Relaxed structures from a DFT study of CH3 on S's site in free-standing monolayer 2H-WS2

They can include metastable forms and reference structures, such as a clean host or a free molecule. Learned potentials proposed many of the starting structures, and made any amorphous part.

A slab (CH3S71W36, charge +2, net moment 1 μB), relaxed in r2SCAN+rVV10:
111
Lattice="19.0199 0 0 -9.5099 16.4717 0 0 0 19" pbc="T T F"
S -0.002 1.828 7.746
S 3.141 1.843 7.733
S 6.327 1.833 7.703
S 9.508 1.832 7.695
S 12.689 1.833 7.703
S 15.876 1.843 7.733
S -1.586 4.542 7.733
S 1.582 4.542 7.733
S 4.747 4.57 7.708
S 7.921 4.574 7.697
S 11.096 4.574 7.697
S 14.269 4.57 7.708
S -3.17 7.306 7.703
S -0.002 7.3 7.707
S 3.167 7.306 7.703
S 6.338 7.316 7.697
S 9.508 7.318 7.694
S 12.679 7.316 7.697
S -4.76 10.062 7.695
S -1.588 10.056 7.695
S 1.585 10.057 7.694
S 4.757 10.062 7.695
S 7.925 10.066 7.697
S 11.091 10.066 7.697
S -6.352 12.816 7.703
S -3.179 12.811 7.695
S -0.002 12.809 7.691
S 3.175 12.811 7.695
S 6.348 12.816 7.703
S 9.508 12.816 7.708
S -7.953 15.571 7.733
S -4.773 15.564 7.707
S -1.592 15.559 7.695
S 1.589 15.559 7.695
S 4.77 15.564 7.707
S 7.95 15.571 7.733
W -0.002 0.019 9.314
W 3.161 0.002 9.283
W 6.335 0 9.261
W 9.508 0 9.253
W 12.682 0 9.261
W 15.856 0.002 9.283
W -1.569 2.732 9.314
W 1.565 2.732 9.314
W 4.753 2.748 9.278
W 7.923 2.745 9.258
W 11.094 2.745 9.258
W 14.263 2.749 9.278
W -0.002 5.48 9.283
W 3.173 5.485 9.277
W 6.339 5.489 9.262
W 9.508 5.489 9.256
W 12.677 5.489 9.262
W 15.844 5.485 9.278
W -1.587 8.229 9.261
W 1.584 8.229 9.261
W 4.755 8.232 9.258
W 7.924 8.233 9.256
W 11.093 8.233 9.256
W 14.262 8.232 9.258
W -3.174 10.978 9.253
W -0.002 10.977 9.251
W 3.171 10.977 9.253
W 6.341 10.978 9.258
W 9.508 10.978 9.262
W 12.676 10.978 9.258
W -4.761 13.726 9.261
W -1.588 13.725 9.252
W 1.585 13.725 9.252
W 4.757 13.726 9.261
W 7.928 13.722 9.278
W 11.088 13.722 9.278
C -0.002 1.828 10.782
S 6.347 1.827 10.826
S 9.508 1.828 10.816
S 12.67 1.827 10.826
S 4.763 4.579 10.836
S 7.927 4.574 10.819
S 11.09 4.574 10.82
S 14.253 4.579 10.836
S -3.176 7.326 10.826
S -0.002 7.326 10.829
S 3.172 7.326 10.826
S 6.341 7.321 10.819
S 9.508 7.318 10.817
S 12.676 7.321 10.82
S -4.757 10.064 10.816
S -1.587 10.065 10.814
S 1.584 10.065 10.814
S 4.754 10.064 10.816
S 7.923 10.06 10.82
S 11.094 10.06 10.82
S -6.337 12.802 10.826
S -3.17 12.808 10.814
S -0.002 12.809 10.81
S 3.167 12.808 10.814
S 6.334 12.802 10.826
S 9.508 12.797 10.836
S -4.75 15.551 10.829
S -1.585 15.554 10.814
S 1.582 15.554 10.814
S 4.747 15.551 10.829
S 3.192 1.821 10.852
S 15.824 1.821 10.852
S -1.593 4.597 10.852
S 1.59 4.597 10.852
S -7.909 15.537 10.852
S 7.905 15.537 10.852
H -0.001 0.851 11.309
H -0.847 2.316 11.308
H 0.845 2.317 11.305

A slab (CH3S71W36, charge +1), relaxed in r2SCAN+rVV10:
111
Lattice="19.0199 0 0 -9.5099 16.4717 0 0 0 19" pbc="T T F"
S 0 1.829 7.741
S 3.146 1.844 7.73
S 6.332 1.833 7.7
S 9.511 1.832 7.692
S 12.69 1.833 7.7
S 15.876 1.844 7.73
S -1.584 4.546 7.729
S 1.586 4.545 7.73
S 4.752 4.572 7.705
S 7.924 4.576 7.694
S 11.097 4.576 7.694
S 14.27 4.572 7.705
S -3.168 7.31 7.7
S 0.001 7.304 7.704
S 3.171 7.31 7.7
S 6.341 7.318 7.694
S 9.511 7.32 7.691
S 12.681 7.318 7.694
S -4.756 10.064 7.692
S -1.585 10.06 7.691
S 1.587 10.06 7.692
S 4.759 10.064 7.692
S 7.928 10.066 7.694
S 11.094 10.066 7.694
S -6.347 12.816 7.701
S -3.174 12.812 7.692
S 0.001 12.81 7.688
S 3.176 12.812 7.692
S 6.349 12.816 7.701
S 9.511 12.815 7.706
S -7.949 15.57 7.73
S -4.767 15.564 7.704
S -1.588 15.559 7.692
S 1.59 15.559 7.692
S 4.77 15.563 7.705
S 7.951 15.57 7.73
W 0.002 0.019 9.31
W 3.165 0.003 9.281
W 6.339 0.001 9.26
W 9.511 0.001 9.253
W 12.683 0.001 9.26
W 15.857 0.003 9.281
W -1.567 2.735 9.309
W 1.567 2.734 9.309
W 4.757 2.75 9.276
W 7.926 2.746 9.257
W 11.096 2.746 9.257
W 14.264 2.75 9.275
W 0.001 5.483 9.28
W 3.176 5.488 9.275
W 6.343 5.49 9.261
W 9.511 5.491 9.256
W 12.679 5.491 9.261
W 15.845 5.488 9.275
W -4.756 8.234 9.257
W -1.584 8.232 9.26
W 1.587 8.232 9.26
W 4.758 8.234 9.257
W 7.927 8.234 9.256
W 11.095 8.234 9.256
W -6.34 10.979 9.257
W -3.17 10.979 9.253
W 0.001 10.979 9.252
W 3.173 10.979 9.253
W 6.342 10.979 9.258
W 9.511 10.978 9.262
W -4.756 13.726 9.26
W -1.585 13.726 9.252
W 1.587 13.726 9.252
W 4.759 13.726 9.261
W 7.93 13.721 9.276
W 11.092 13.722 9.276
C 0.001 1.831 10.779
S 3.195 1.823 10.849
S 6.351 1.828 10.826
S 9.511 1.829 10.819
S 12.671 1.828 10.826
S 15.826 1.823 10.849
S -1.591 4.6 10.849
S 1.592 4.598 10.849
S 4.767 4.581 10.836
S 7.93 4.575 10.821
S 11.092 4.575 10.821
S 14.255 4.581 10.836
S -3.173 7.329 10.826
S 0.001 7.328 10.829
S 3.175 7.328 10.826
S 6.344 7.322 10.821
S 9.511 7.32 10.82
S 12.678 7.323 10.821
S -4.753 10.065 10.818
S -1.584 10.068 10.817
S 1.586 10.068 10.817
S 4.756 10.065 10.819
S 7.925 10.061 10.822
S 11.097 10.061 10.821
S -6.333 12.802 10.826
S -3.167 12.809 10.817
S 0.001 12.81 10.814
S 3.169 12.809 10.817
S 6.336 12.802 10.827
S 9.511 12.798 10.836
S -7.905 15.537 10.85
S 7.908 15.537 10.849
S -4.747 15.552 10.829
S -1.581 15.554 10.817
S 1.584 15.554 10.817
S 4.749 15.552 10.829
H -0.004 0.849 11.295
H -0.852 2.316 11.295
H 0.842 2.317 11.312

A slab (CH3S71W36, charge +1), relaxed in r2SCAN+rVV10:
111
Lattice="19.0199 0 0 -9.5099 16.4717 0 0 0 19" pbc="T T F"
S 0.004 1.828 7.742
S 3.148 1.842 7.733
S 6.334 1.833 7.703
S 9.513 1.832 7.694
S 12.691 1.833 7.702
S 15.878 1.844 7.731
S -1.583 4.544 7.731
S 1.588 4.546 7.731
S 4.754 4.571 7.708
S 7.926 4.575 7.697
S 11.099 4.575 7.696
S 14.271 4.572 7.707
S -3.167 7.309 7.702
S 0.002 7.304 7.706
S 3.172 7.309 7.702
S 6.343 7.317 7.696
S 9.513 7.319 7.694
S 12.682 7.317 7.696
S -4.755 10.063 7.694
S -1.584 10.059 7.694
S 1.588 10.059 7.693
S 4.76 10.063 7.694
S 7.929 10.065 7.696
S 11.096 10.065 7.696
S -6.345 12.815 7.703
S -3.173 12.812 7.694
S 0.002 12.81 7.691
S 3.177 12.812 7.693
S 6.351 12.815 7.702
S 9.513 12.814 7.708
S -7.946 15.569 7.733
S -4.766 15.563 7.708
S -1.587 15.559 7.694
S 1.591 15.559 7.694
S 4.771 15.563 7.706
S 7.952 15.569 7.731
W 0.002 0.019 9.311
W 3.166 0.002 9.284
W 6.341 0 9.263
W 9.512 0 9.256
W 12.685 0.001 9.262
W 15.858 0.002 9.282
W -1.563 2.733 9.309
W 1.57 2.735 9.311
W 4.759 2.749 9.278
W 7.928 2.746 9.26
W 11.097 2.746 9.26
W 14.267 2.749 9.277
W 0.003 5.482 9.282
W 3.178 5.487 9.278
W 6.344 5.49 9.264
W 9.513 5.49 9.258
W 12.681 5.49 9.264
W 15.847 5.487 9.277
W -4.754 8.234 9.26
W -1.583 8.232 9.262
W 1.588 8.232 9.262
W 4.759 8.234 9.259
W 7.928 8.234 9.258
W 11.097 8.234 9.258
W -6.339 10.978 9.26
W -3.169 10.979 9.256
W 0.002 10.979 9.254
W 3.174 10.979 9.255
W 6.344 10.978 9.259
W 9.513 10.978 9.264
W -4.755 13.726 9.263
W -1.583 13.725 9.254
W 1.588 13.725 9.254
W 4.76 13.726 9.262
W 7.932 13.721 9.278
W 11.094 13.721 9.278
C -0.001 1.831 10.779
S 6.352 1.828 10.829
S 9.513 1.828 10.821
S 12.674 1.828 10.828
S 4.768 4.58 10.838
S 7.931 4.575 10.824
S 11.094 4.575 10.824
S 14.257 4.58 10.837
S -3.171 7.327 10.828
S 0.002 7.327 10.83
S 3.176 7.328 10.828
S 6.345 7.322 10.824
S 9.512 7.319 10.822
S 12.68 7.322 10.824
S -4.752 10.064 10.821
S -1.582 10.067 10.819
S 1.588 10.067 10.819
S 4.757 10.065 10.82
S 7.926 10.061 10.824
S 11.099 10.061 10.824
S -6.332 12.802 10.829
S -3.165 12.808 10.82
S 0.003 12.81 10.816
S 3.17 12.809 10.818
S 6.337 12.802 10.828
S 9.513 12.797 10.838
S -4.745 15.551 10.832
S -1.58 15.554 10.82
S 1.585 15.554 10.819
S 4.75 15.551 10.83
S 3.197 1.823 10.851
S 15.829 1.822 10.85
S -1.588 4.597 10.85
S 1.594 4.599 10.851
S -7.905 15.537 10.852
S 7.909 15.537 10.851
H 0.002 0.848 11.294
H -0.845 2.317 11.309
H 0.851 2.319 11.296

A slab (CH3S71W36, charge +1), relaxed in r2SCAN+rVV10:
111
Lattice="19.0199 0 0 -9.5099 16.4717 0 0 0 19" pbc="T T F"
S 3.207 1.844 7.592
S 6.353 1.833 7.626
S 9.516 1.832 7.635
S 12.681 1.833 7.638
S 15.849 1.842 7.635
S -0.036 1.851 7.556
S -1.595 4.57 7.635
S 1.581 4.59 7.613
S 4.761 4.587 7.629
S 7.929 4.579 7.636
S 11.096 4.577 7.639
S 14.263 4.576 7.638
S -3.171 7.319 7.638
S -0.001 7.323 7.633
S 3.172 7.32 7.638
S 6.342 7.324 7.639
S 9.51 7.321 7.639
S 12.679 7.319 7.639
S -4.754 10.06 7.635
S -1.583 10.064 7.636
S 1.588 10.065 7.638
S 4.757 10.065 7.641
S 7.923 10.063 7.639
S 11.094 10.061 7.636
S -6.336 12.798 7.626
S -3.165 12.806 7.632
S 0.004 12.809 7.636
S 3.173 12.809 7.638
S 6.342 12.81 7.638
S 9.503 12.8 7.629
S -7.918 15.518 7.592
S -4.737 15.546 7.613
S -1.578 15.555 7.632
S 1.588 15.556 7.636
S 4.753 15.556 7.633
S 7.91 15.553 7.613
H 1.597 0.908 9.114
W 6.342 0 9.189
W 9.513 0.002 9.198
W 12.682 0.001 9.199
W 15.853 0.001 9.19
W 18.994 0.017 9.156
W -1.566 2.734 9.194
W 7.929 2.746 9.197
W 11.096 2.747 9.201
W 14.264 2.748 9.202
W 1.557 2.759 9.156
W 4.768 2.755 9.183
W 0 5.487 9.19
W 3.165 5.481 9.194
W 6.342 5.493 9.199
W 9.511 5.491 9.203
W 12.68 5.49 9.204
W 15.847 5.489 9.202
W -1.585 8.233 9.199
W 1.586 8.232 9.199
W 4.756 8.233 9.204
W 7.926 8.235 9.204
W 11.095 8.234 9.202
W 14.264 8.234 9.201
W -6.338 10.977 9.197
W -3.17 10.978 9.198
W 0.002 10.979 9.2
W 3.172 10.98 9.202
W 6.343 10.982 9.204
W 9.508 10.978 9.199
W -4.755 13.725 9.189
W -1.583 13.725 9.196
W 1.587 13.726 9.2
W 4.758 13.727 9.199
W 7.93 13.736 9.194
W 11.093 13.71 9.183
W -6.311 16.455 9.171
C 0.095 1.775 10.441
S 3.174 1.844 10.743
S -7.935 15.546 10.743
S 6.34 1.831 10.754
S 9.511 1.83 10.763
S 12.679 1.83 10.764
S 15.846 1.822 10.755
S 1.568 4.544 10.754
S -1.58 4.583 10.755
S 4.754 4.574 10.756
S 7.925 4.575 10.763
S 11.095 4.575 10.766
S 14.264 4.576 10.768
S -3.17 7.321 10.764
S 0.001 7.315 10.759
S 3.167 7.31 10.762
S 6.34 7.32 10.767
S 9.511 7.32 10.767
S 12.68 7.321 10.766
S -4.754 10.065 10.763
S -1.584 10.064 10.762
S 1.586 10.063 10.764
S 4.756 10.065 10.766
S 7.926 10.066 10.767
S 11.096 10.066 10.763
S -6.341 12.811 10.754
S -3.171 12.811 10.757
S 0.001 12.811 10.762
S 3.173 12.812 10.764
S 6.348 12.819 10.762
S 9.511 12.813 10.756
S -4.752 15.555 10.753
S -1.586 15.558 10.757
S 1.587 15.557 10.762
S 4.76 15.558 10.759
S 7.943 15.587 10.754
H -0.819 2.302 10.899
H 0.474 1.557 11.444

A slab (CH3S71W36, net moment 1 μB), relaxed in r2SCAN+rVV10:
111
Lattice="19.0199 0 0 -9.5099 16.4717 0 0 0 19" pbc="T T F"
S 3.205 1.814 7.391
S 6.352 1.826 7.428
S 9.514 1.827 7.439
S 1.589 4.617 7.396
S 4.769 4.581 7.421
S 7.936 4.577 7.433
S 11.104 4.576 7.447
S 3.176 7.339 7.431
S 6.349 7.331 7.437
S 9.518 7.327 7.447
S 1.583 10.066 7.448
S 4.761 10.077 7.448
S -0.002 12.807 7.45
S -1.587 15.55 7.442
S 1.587 15.553 7.449
S -0.008 1.824 7.51
S 12.683 1.825 7.453
S 15.87 1.828 7.503
S -1.584 4.523 7.502
S 14.276 4.572 7.466
S -3.165 7.302 7.469
S -0.008 7.308 7.458
S 12.686 7.32 7.458
S -4.756 10.062 7.462
S -1.588 10.058 7.457
S 7.931 10.077 7.457
S 11.096 10.072 7.462
S -6.352 12.818 7.467
S -3.176 12.807 7.455
S 3.174 12.813 7.454
S 6.35 12.825 7.471
S 9.506 12.823 7.478
S -7.975 15.574 7.501
S -4.768 15.552 7.452
S 4.765 15.557 7.469
S 7.952 15.581 7.514
W 1.648 2.776 8.9
W 3.161 0.013 9.012
W 6.339 0.002 9.001
W 4.764 2.744 8.981
W 7.927 2.745 8.997
W 11.091 2.743 9.008
W 14.251 2.744 9.029
W 0.008 5.473 9.02
W 3.182 5.501 8.979
W 6.348 5.494 8.991
W 9.513 5.491 9.004
W 12.682 5.488 9.02
W 15.855 5.476 9.041
W -4.751 8.23 9.025
W -1.582 8.229 9.024
W 1.588 8.232 9.006
W 4.76 8.24 9.001
W 7.929 8.238 9.009
W 11.098 8.236 9.018
W -6.339 10.981 9.025
W -3.17 10.978 9.021
W -0.001 10.978 9.014
W 3.17 10.98 9.012
W 6.342 10.984 9.02
W 9.511 10.983 9.029
W -4.757 13.728 9.02
W -1.587 13.725 9.011
W 1.582 13.724 9.013
W 4.752 13.725 9.028
W 11.089 13.726 9.044
W -0.003 16.47 9.005
W 3.165 16.467 9.019
W -0.017 0.043 9.106
W 17.448 2.691 9.105
W 7.926 13.727 9.052
W 6.329 16.469 9.055
S 3.146 1.857 10.542
S 1.61 4.555 10.537
S 4.761 4.577 10.543
S 6.337 1.836 10.558
S 9.502 1.829 10.566
S 12.658 1.826 10.581
S 15.786 1.825 10.611
S -1.572 4.568 10.609
S 7.924 4.575 10.56
S 11.089 4.573 10.573
S 14.256 4.574 10.594
S -3.165 7.317 10.591
S 0.012 7.311 10.576
S 3.178 7.315 10.56
S 6.341 7.317 10.563
S 9.509 7.317 10.573
S 12.679 7.318 10.583
S -4.752 10.063 10.585
S -1.581 10.064 10.582
S 1.586 10.059 10.573
S 4.753 10.061 10.574
S 7.923 10.059 10.582
S 11.098 10.061 10.586
S -6.331 12.809 10.591
S -3.168 12.813 10.58
S -0.003 12.809 10.575
S 3.161 12.805 10.58
S 6.329 12.802 10.595
S 9.511 12.803 10.607
S -7.895 15.547 10.611
S 4.733 15.547 10.599
S 7.903 15.544 10.626
S -4.755 15.57 10.57
S -1.59 15.559 10.568
S 1.574 15.554 10.575
C -0.345 1.792 10.809
H 0.442 0.996 10.875
H 0.263 2.616 11.181
H 17.992 1.498 11.609

A slab (CH3S71W36, net moment 1 μB), relaxed in r2SCAN+rVV10:
111
Lattice="19.0199 0 0 -9.5099 16.4717 0 0 0 19" pbc="T T F"
S 9.501 1.831 7.44
S 12.663 1.83 7.429
S 15.809 1.817 7.39
S -1.594 4.622 7.396
S 7.912 4.58 7.448
S 11.079 4.581 7.434
S 14.247 4.585 7.421
S -3.18 7.343 7.431
S 9.498 7.33 7.448
S 12.667 7.335 7.438
S -4.765 10.081 7.449
S -1.587 10.07 7.449
S -1.592 15.556 7.45
S 1.582 15.554 7.443
S 0.004 1.828 7.509
S 3.146 1.831 7.503
S 6.332 1.829 7.454
S 1.581 4.527 7.501
S 4.74 4.576 7.467
S 0.003 7.312 7.458
S 3.16 7.306 7.47
S 6.329 7.324 7.459
S 1.584 10.062 7.459
S 4.751 10.065 7.462
S 7.92 10.075 7.462
S 11.085 10.08 7.457
S -6.354 12.829 7.471
S -3.178 12.817 7.455
S -0.002 12.811 7.451
S 3.171 12.81 7.456
S 6.348 12.821 7.468
S 9.509 12.827 7.478
S -7.956 15.585 7.514
S -4.769 15.561 7.47
S 4.763 15.556 7.452
S 7.97 15.578 7.5
W 17.367 2.78 8.898
W 6.341 0 9.02
W 9.509 0.002 9.006
W 12.676 0.006 9.001
W 15.855 0.017 9.012
W 4.765 2.748 9.029
W 7.924 2.747 9.009
W 11.088 2.749 8.998
W 14.252 2.748 8.981
W -0.012 5.477 9.02
W 3.16 5.479 9.041
W 6.334 5.492 9.021
W 9.502 5.495 9.006
W 12.668 5.498 8.992
W 15.834 5.505 8.979
W -1.593 8.236 9.007
W 1.578 8.233 9.025
W 4.747 8.234 9.026
W 7.918 8.24 9.019
W 11.087 8.242 9.01
W 14.256 8.244 9.002
W -3.174 10.984 9.013
W -0.004 10.981 9.015
W 3.165 10.982 9.022
W 6.335 10.985 9.026
W 9.504 10.987 9.03
W 12.674 10.987 9.021
W -4.756 13.729 9.029
W -1.586 13.727 9.014
W 1.583 13.729 9.012
W 4.752 13.732 9.02
W 7.926 13.73 9.044
W 0.012 0.046 9.105
W 3.177 0.001 9.055
W 1.567 2.696 9.104
W 11.09 13.731 9.051
S 15.871 1.86 10.541
S -1.614 4.558 10.537
S 14.255 4.58 10.543
S 3.228 1.829 10.611
S 6.357 1.83 10.582
S 9.513 1.833 10.567
S 12.679 1.84 10.558
S 1.567 4.572 10.609
S 4.759 4.578 10.594
S 7.926 4.577 10.574
S 11.092 4.579 10.561
S -3.182 7.319 10.561
S -0.016 7.314 10.577
S 3.161 7.321 10.592
S 6.337 7.322 10.584
S 9.506 7.321 10.574
S 12.674 7.32 10.563
S -4.758 10.065 10.575
S -1.591 10.063 10.574
S 1.577 10.068 10.583
S 4.748 10.067 10.586
S 7.918 10.065 10.587
S 11.092 10.063 10.583
S -6.334 12.806 10.595
S -3.165 12.808 10.581
S -0.001 12.813 10.576
S 3.164 12.817 10.58
S 6.327 12.813 10.591
S 9.504 12.807 10.607
S -7.908 15.547 10.626
S -4.737 15.551 10.599
S -1.578 15.558 10.576
S 1.586 15.563 10.569
S 4.751 15.574 10.57
S 7.89 15.551 10.611
C 0.343 1.796 10.808
H -0.433 0.987 10.877
H -0.276 2.611 11.181
H 1.027 1.508 11.61

A slab (CH3S71W36, charge +1), relaxed in HSE06:
111
Lattice="18.9535 0 0 -9.4768 16.4142 0 0 0 19" pbc="T T F"
S 3.133 1.838 7.739
S 6.309 1.828 7.71
S 9.477 1.826 7.702
S 12.645 1.827 7.711
S 15.821 1.838 7.741
S -1.579 4.531 7.74
S 1.579 4.53 7.739
S 4.734 4.557 7.715
S 7.896 4.56 7.704
S 11.058 4.56 7.704
S 14.22 4.557 7.715
S -3.157 7.286 7.71
S 0.001 7.281 7.715
S 3.158 7.285 7.711
S 6.318 7.293 7.704
S 9.477 7.295 7.701
S 12.636 7.293 7.704
S -4.74 10.03 7.702
S -1.58 10.026 7.702
S 1.581 10.026 7.702
S 4.741 10.029 7.702
S 7.899 10.031 7.703
S 11.055 10.032 7.703
S -6.325 12.772 7.71
S -3.163 12.768 7.701
S 0.001 12.767 7.699
S 3.164 12.769 7.702
S 6.326 12.772 7.71
S 9.477 12.771 7.714
S -7.922 15.517 7.739
S -4.751 15.51 7.714
S -1.583 15.506 7.702
S 1.584 15.506 7.702
S 4.752 15.51 7.715
S 7.922 15.516 7.74
S -0.001 1.824 7.75
W 0.001 0.019 9.313
W 3.154 0.003 9.285
W 6.316 0.002 9.265
W 9.477 0.001 9.259
W 12.638 0.001 9.266
W 15.801 0.003 9.287
W -1.562 2.727 9.315
W 1.562 2.725 9.313
W 4.739 2.741 9.28
W 7.897 2.737 9.262
W 11.056 2.737 9.263
W 14.214 2.741 9.281
W 0 5.465 9.286
W 3.164 5.469 9.281
W 6.319 5.472 9.266
W 9.477 5.472 9.261
W 12.635 5.472 9.267
W 15.79 5.47 9.281
W -4.739 8.207 9.262
W -1.579 8.205 9.266
W 1.581 8.205 9.266
W 4.74 8.206 9.263
W 7.899 8.206 9.261
W 11.056 8.206 9.261
W -6.319 10.942 9.262
W -3.16 10.942 9.258
W 0.001 10.942 9.258
W 3.161 10.942 9.259
W 6.32 10.941 9.263
W 9.477 10.941 9.266
W -4.74 13.679 9.265
W -1.58 13.679 9.257
W 1.581 13.679 9.258
W 4.742 13.679 9.266
W 7.902 13.675 9.28
W 11.053 13.675 9.28
C -0.001 1.825 10.769
S 3.183 1.817 10.849
S 6.327 1.823 10.826
S 9.477 1.823 10.819
S 12.626 1.823 10.827
S 1.586 4.583 10.85
S 4.749 4.565 10.835
S 7.901 4.56 10.821
S 11.053 4.56 10.822
S 14.205 4.566 10.836
S -3.163 7.304 10.827
S 0.001 7.304 10.83
S 3.164 7.304 10.827
S 6.321 7.297 10.822
S 9.477 7.295 10.819
S 12.633 7.298 10.821
S -4.738 10.031 10.819
S -1.579 10.034 10.818
S 1.58 10.034 10.818
S 4.739 10.031 10.819
S 7.897 10.027 10.822
S 11.058 10.027 10.821
S -6.312 12.759 10.826
S -3.156 12.765 10.817
S 0 12.767 10.815
S 3.157 12.765 10.818
S 6.313 12.758 10.827
S 9.478 12.754 10.836
S -7.878 15.484 10.849
S -4.731 15.498 10.829
S -1.577 15.501 10.817
S 1.577 15.501 10.818
S 4.731 15.497 10.83
S 7.88 15.483 10.85
S 15.769 1.817 10.851
S -1.586 4.586 10.851
H -0.007 0.843 11.288
H -0.852 2.311 11.291
H 0.843 2.31 11.301

A slab (CH3S71W36, net moment 1 μB), relaxed in HSE06:
111
Lattice="18.9535 0 0 -9.4768 16.4142 0 0 0 19" pbc="T T F"
S 3.196 1.804 7.398
S 6.331 1.819 7.434
S 9.482 1.821 7.445
S 1.582 4.606 7.403
S 4.751 4.567 7.427
S 7.908 4.563 7.439
S 3.164 7.315 7.437
S 6.326 7.307 7.442
S -1.581 15.497 7.449
S -0.009 1.817 7.515
S 12.639 1.82 7.459
S 15.814 1.822 7.508
S -1.58 4.509 7.508
S 11.065 4.561 7.453
S 14.226 4.558 7.472
S -3.154 7.278 7.476
S -0.009 7.285 7.465
S 9.484 7.302 7.453
S 12.642 7.296 7.465
S -4.739 10.028 7.468
S -1.583 10.024 7.465
S 1.577 10.032 7.455
S 4.744 10.043 7.454
S 7.903 10.043 7.463
S 11.057 10.038 7.468
S -6.33 12.774 7.475
S -3.165 12.763 7.462
S -0.002 12.763 7.457
S 3.162 12.77 7.461
S 6.328 12.781 7.477
S 9.473 12.78 7.484
S -7.947 15.521 7.51
S -4.751 15.498 7.459
S 1.582 15.499 7.455
S 4.748 15.504 7.474
S 7.925 15.528 7.52
W 1.643 2.77 8.9
W 3.15 0.01 9.016
W 6.318 0.003 9.003
W 9.474 -0.001 9.007
W 4.748 2.736 8.982
W 7.9 2.737 8.998
W 11.053 2.735 9.009
W 14.202 2.736 9.03
W 0.005 5.457 9.023
W 3.17 5.484 8.981
W 6.326 5.476 8.992
W 9.48 5.473 9.006
W 12.637 5.471 9.021
W 15.799 5.458 9.042
W -4.735 8.203 9.027
W -1.577 8.202 9.026
W 1.582 8.205 9.009
W 4.743 8.213 9.003
W 7.901 8.21 9.01
W 11.059 8.208 9.02
W -6.317 10.943 9.027
W -3.159 10.941 9.023
W -0.001 10.94 9.016
W 3.158 10.943 9.014
W 6.319 10.946 9.022
W 9.478 10.946 9.031
W -4.74 13.68 9.023
W -1.582 13.678 9.013
W 1.576 13.677 9.015
W 4.735 13.679 9.029
W 11.05 13.679 9.046
W 3.154 16.411 9.021
W -0.018 0.04 9.11
W 17.385 2.685 9.105
W 7.898 13.681 9.053
W 6.306 16.413 9.056
S 3.139 1.852 10.538
S 1.604 4.541 10.535
S 4.744 4.562 10.539
S 6.315 1.831 10.554
S 9.469 1.824 10.562
S 12.615 1.821 10.578
S 15.732 1.82 10.608
S -1.567 4.556 10.606
S 7.896 4.56 10.556
S 11.05 4.558 10.569
S 14.205 4.559 10.591
S -3.155 7.293 10.589
S 0.011 7.288 10.575
S 3.167 7.291 10.557
S 6.319 7.292 10.559
S 9.475 7.292 10.57
S 12.634 7.293 10.58
S -4.736 10.029 10.583
S -1.576 10.03 10.58
S 1.581 10.026 10.57
S 4.737 10.027 10.571
S 7.895 10.025 10.579
S 11.058 10.027 10.584
S -6.309 12.764 10.589
S -3.157 12.769 10.578
S -0.003 12.766 10.572
S 3.15 12.761 10.577
S 6.307 12.758 10.591
S 9.477 12.758 10.604
S -7.865 15.492 10.61
S -4.736 15.515 10.569
S -1.584 15.506 10.565
S 1.568 15.501 10.572
S 4.715 15.494 10.595
S 7.872 15.489 10.624
C -0.356 1.78 10.801
H 0.438 0.985 10.863
H 0.254 2.598 11.18
H 17.922 1.478 11.602

A slab (CH3S71W36, charge -1), relaxed in r2SCAN+rVV10:
111
Lattice="19.0199 0 0 -9.5099 16.4717 0 0 0 19" pbc="T T F"
S 3.194 1.816 7.339
S 1.599 4.624 7.306
S -0.019 1.797 7.404
S 6.354 1.826 7.378
S 9.522 1.83 7.404
S 12.699 1.829 7.426
S 4.772 4.584 7.361
S 7.942 4.576 7.39
S 11.112 4.571 7.417
S 14.28 4.56 7.438
S -3.166 7.293 7.422
S -0.01 7.323 7.379
S 3.177 7.338 7.365
S 6.351 7.329 7.381
S 9.524 7.322 7.403
S 12.69 7.313 7.42
S -4.758 10.064 7.416
S -1.595 10.067 7.401
S 1.579 10.076 7.383
S 4.756 10.074 7.386
S 7.933 10.073 7.401
S 11.1 10.07 7.415
S -6.356 12.827 7.427
S -3.182 12.815 7.41
S -0.007 12.817 7.399
S 3.168 12.821 7.4
S 6.336 12.818 7.406
S 9.514 12.823 7.421
S -4.775 15.559 7.406
S -1.588 15.557 7.4
S 1.589 15.562 7.41
S 4.764 15.57 7.427
S 15.915 1.848 7.501
S -1.587 4.5 7.453
S -7.978 15.587 7.463
S 7.936 15.581 7.474
W 1.583 2.8 8.801
W 4.759 2.752 8.916
W 0.035 5.486 8.929
W 3.171 5.499 8.911
W 6.346 5.495 8.936
W 1.587 8.238 8.935
W 4.755 8.237 8.94
W 3.157 0.028 8.963
W 6.333 0.006 8.955
W 9.505 0.001 8.966
W 7.925 2.745 8.954
W 11.099 2.74 8.979
W 14.262 2.745 9.009
W 9.516 5.49 8.965
W 12.69 5.486 8.988
W 15.856 5.471 9
W -4.747 8.231 8.98
W -1.579 8.233 8.962
W 7.929 8.237 8.956
W 11.1 8.236 8.974
W -6.34 10.986 8.98
W -3.171 10.984 8.971
W -0.003 10.983 8.956
W 3.166 10.981 8.951
W 6.335 10.978 8.959
W 9.511 10.984 8.974
W -4.76 13.737 8.977
W -1.59 13.729 8.965
W 1.579 13.726 8.964
W 4.747 13.726 8.974
W 7.916 13.708 8.984
W 11.08 13.737 8.998
W 3.168 16.469 8.986
W 6.331 16.457 9.021
W 18.964 0.071 9.086
W -1.462 2.682 9.083
S 6.321 1.842 10.507
S 9.498 1.831 10.528
S 3.111 1.89 10.458
S 1.585 4.527 10.471
S 4.749 4.579 10.479
S 7.917 4.577 10.513
S 11.09 4.574 10.538
S -3.153 7.321 10.539
S 0.02 7.31 10.501
S 3.167 7.31 10.494
S 6.335 7.318 10.506
S 9.507 7.32 10.526
S 12.684 7.323 10.542
S -4.751 10.067 10.538
S -1.578 10.065 10.525
S 1.585 10.058 10.509
S 4.747 10.056 10.512
S 7.918 10.06 10.524
S 11.095 10.066 10.537
S -6.34 12.819 10.544
S -3.171 12.817 10.534
S -0.005 12.808 10.524
S 3.159 12.801 10.525
S 6.322 12.789 10.535
S -4.766 15.582 10.524
S -1.596 15.563 10.524
S 1.571 15.551 10.534
S 12.667 1.822 10.558
S 15.847 1.825 10.577
S -1.533 4.601 10.559
S 14.269 4.575 10.565
S 9.504 12.802 10.551
S 4.731 15.539 10.56
S 7.881 15.49 10.571
S -7.922 15.574 10.562
C -0.276 1.454 10.9
H -0.533 2.535 10.957
H 0.758 1.535 11.229
H 18.138 1.002 11.694
